Relaxed surfaces of AgCuZnGeSe4 (I-4)

Miller indices refer to the conventional cell with roughly a = 5.9 Å, c = 11.0 Å. A slab's termination, or an adsorbate's site, needn't be the most stable one. Unless it was free, the lattice is the bulk crystal's, which may come from another functional.

A (101) slab (3 Ag, 3 Cu, 3 Ge, 12 Se and 3 Zn atoms), relaxed in r2SCAN with the first 10 atoms held:
24
Lattice="5.828 0 0 -2.914 6.199 0 0 0 29.1494" pbc="T T F"
Se 1.331 5.45 11.662
Ag 2.914 3.459 12.344
Se 1.376 1.447 13.066
Cu 0 5.874 13.63
Se -1.331 4.004 14.377
Ge 0 2.09 14.916
Se 4.452 0.196 15.415
Zn 2.914 4.504 16.202
Se 1.331 2.711 16.805
Ag 2.914 0.72 17.488
Se 0.996 4.037 7.69
Ag 2.87 5.574 8.031
Cu 2.621 2.86 8.902
Se 1.686 0.629 9.233
Ge 0.044 4.825 9.747
Se -1.351 2.944 10.293
Zn 0.028 1.012 11.085
Se -1.562 4.906 18.165
Cu 0.097 3.262 18.84
Se 4.591 1.315 19.411
Ge 2.934 5.544 20.083
Zn 2.562 1.649 20.656
Se 1.461 3.788 20.709
Se -1.48 6.119 21.816

A (110) slab (6 Ag, 6 Cu, 6 Ge, 24 Se and 6 Zn atoms), relaxed in r2SCAN:
48
Lattice="8.242 0 0 0 10.9428 0 0 0 26.763" pbc="T T F"
Se 4.177 9.778 7.102
Se 0.176 4.343 7.161
Cu 2.884 8.202 8.017
Zn 1.348 2.758 8.254
Se 6.576 7.202 8.927
Se 5.856 1.619 9.071
Ge 4.19 10.855 9.127
Ge 8.234 5.569 9.179
Se 2.152 6.64 9.45
Se 2.045 1.044 9.567
Ag 7.762 0.115 9.726
Ag 4.709 5.81 9.844
Se 8.196 4.07 11.1
Cu 6.131 7.975 11.153
Se 4.256 9.528 11.154
Zn 6.167 2.624 11.293
Cu 1.945 2.734 11.295
Zn 2.193 8.203 11.325
Se 4.055 3.942 11.47
Se 8.218 9.306 11.539
Se 1.892 1.415 13.338
Se 5.99 6.846 13.327
Se 6.373 1.375 13.436
Ge 4.091 5.38 13.393
Ag 0.016 5.464 13.364
Se 2.229 6.886 13.425
Ge 0.03 10.851 13.37
Ag 4.105 10.936 13.399
Se 4.145 3.835 15.224
Se 0.066 9.413 15.293
Zn 1.928 2.732 15.438
Zn 6.196 8.096 15.47
Cu 2.176 8.205 15.468
Cu 6.232 2.503 15.61
Se 8.107 4.057 15.609
Se 4.167 9.541 15.663
Ag 7.654 0.339 16.919
Ag 4.601 5.586 17.037
Se 2.076 6.515 17.196
Se 1.969 1.169 17.313
Ge 4.129 0.098 17.584
Ge 8.173 5.383 17.636
Se 6.507 7.09 17.692
Se 5.787 1.731 17.836
Zn 2.773 8.23 18.509
Cu 1.237 2.73 18.746
Se 3.945 9.815 19.602
Se 8.186 4.306 19.661

A (101) slab (6 Ag, 6 Cu, 6 Ge, 24 Se and 6 Zn atoms), relaxed in r2SCAN with the first 22 atoms held:
48
Lattice="6.8497 0 0 -1.8911 10.5486 0 0 0 29.8318" pbc="T T F"
Se -0.004 1.751 11.662
Se 2.475 7.025 11.662
Ag 4.37 1.165 12.344
Ag 0 6.44 12.344
Se 3.204 3.414 13.066
Se -1.166 8.688 13.066
Cu 0.946 2.775 13.63
Cu 3.425 8.05 13.63
Se -0.18 4.775 14.377
Se 2.299 10.05 14.377
Ge 4.37 4.385 14.916
Ge 0 9.66 14.916
Se 0.763 1.162 15.415
Se 3.242 6.436 15.415
Zn 5.316 0.721 16.202
Zn 0.946 5.995 16.202
Se 4.366 2.916 16.805
Se -0.004 8.191 16.805
Ag 1.891 2.331 17.488
Ag 4.37 7.605 17.488
Se 0.725 4.579 18.21
Se 3.204 9.853 18.21
Se 5.595 2.634 7.825
Se 1.464 7.463 7.842
Ag 6.271 0.308 8.105
Cu -0.421 6.947 9.048
Cu 3.709 1.895 9.076
Se 2.219 3.731 9.089
Se 4.815 8.732 9.256
Ge -0.009 3.241 9.746
Ge 2.433 8.395 9.679
Se 1.35 10.505 10.299
Se 5.655 5.221 10.395
Zn 3.287 4.825 10.96
Zn -0.968 10.122 10.992
Cu 5.367 3.825 18.801
Cu 1.027 9.069 18.8
Se 1.768 0.574 19.454
Se 4.1 5.856 19.482
Ge 6.277 0.407 20.004
Ge 1.811 5.413 20.121
Se 0.591 7.454 20.577
Zn 2.898 2.281 20.683
Se 5.294 2.426 20.754
Zn 5.01 7.561 20.801
Ag 2.272 8.83 21.682
Se 1.8 3.978 21.93
Se 4.583 9.571 22.012

A (213) slab (5 Ag, 5 Cu, 5 Ge, 20 Se and 5 Zn atoms), relaxed in r2SCAN with the first 14 atoms held:
40
Lattice="6.8497 0 0 2.4793 12.7937 0 0 0 24.7159" pbc="T T F"
Ge 4.37 7.118 10.624
Se 6.846 11.362 10.824
Zn 7.795 9.109 11.154
Se 0.725 0.655 11.441
Ag 4.37 11.1 11.684
Se 4.19 2.429 12.094
Cu 5.316 0.297 12.214
Se 7.612 4.367 12.377
Ge 1.891 2.288 12.745
Se 4.366 6.532 12.945
Zn 5.316 4.28 13.275
Se 7.574 8.619 13.562
Ag 1.891 6.271 13.805
Se 4.19 10.393 14.215
Se 5.736 10.837 6.995
Se 9.231 12.3 7.802
Ag 6.254 8.773 8.208
Se 3.406 1.472 8.279
Se 6.999 3.516 8.429
Cu 3.875 10.57 8.428
Ge 6.96 12.188 8.535
Zn 1.018 1.37 9.002
Se 3.293 5.539 9.253
Ag 4.723 3.348 9.567
Cu 1.098 4.939 9.993
Se 6.721 7.162 10.023
Se 3.23 9.222 10.24
Cu 5.34 8.209 14.399
Se 7.693 12.361 14.528
Zn 5.334 12.353 14.805
Ge 8.715 10.219 14.948
Se 1.924 1.749 15.123
Ag 6.214 1.692 15.516
Se 5.147 3.964 15.69
Cu 2.844 3.821 15.851
Se 1.593 5.651 16.439
Se 5.246 7.744 16.733
Zn 2.884 7.618 16.817
Se 8.595 9.694 17.174
Ge 6.098 5.555 17.391

A (123) slab (5 Ag, 5 Cu, 5 Ge, 20 Se and 5 Zn atoms), relaxed in r2SCAN with the first 16 atoms held:
40
Lattice="6.8497 0 0 -2.4793 12.7937 0 0 0 24.7646" pbc="T T F"
Zn 5.316 3.685 10.381
Se -0.408 5.878 10.485
Ag 1.891 1.694 10.911
Se 3.02 4.055 11.203
Cu 2.837 12.497 11.441
Se 6.266 1.895 11.788
Ge -0.588 10.505 11.971
Se 0.578 12.571 12.29
Zn 2.837 8.514 12.502
Se 3.962 10.707 12.605
Ag -0.588 6.523 13.032
Se 0.54 8.885 13.323
Cu 2.837 4.532 13.562
Se 3.786 6.724 13.908
Ge 6.261 2.541 14.092
Se 0.578 4.606 14.41
Ge 4.492 0.989 7.294
Se 2.124 5.052 7.544
Cu 0.872 3.152 7.898
Se 5.387 3.157 8.002
Se 2.099 1.169 8.243
Zn -1.579 12.057 8.879
Se 2.926 12.229 9.059
Ag 1.934 9.919 9.249
Se -0.64 9.926 9.611
Ge 1.903 5.618 9.763
Cu 5.272 7.777 9.915
Se 2.964 7.769 10.149
Se 3.895 2.583 14.572
Zn 2.706 0.29 14.728
Ag 3.445 11.462 15.165
Se 0.443 0.954 15.474
Cu 0.355 9.592 15.718
Ge 3.796 7.667 16.141
Zn 0.104 6.068 16.272
Ag 4.122 4.166 16.429
Se 4.923 9.694 16.45
Se 1.196 11.684 16.353
Se 1.545 7.838 16.96
Se 4.952 6.144 17.624
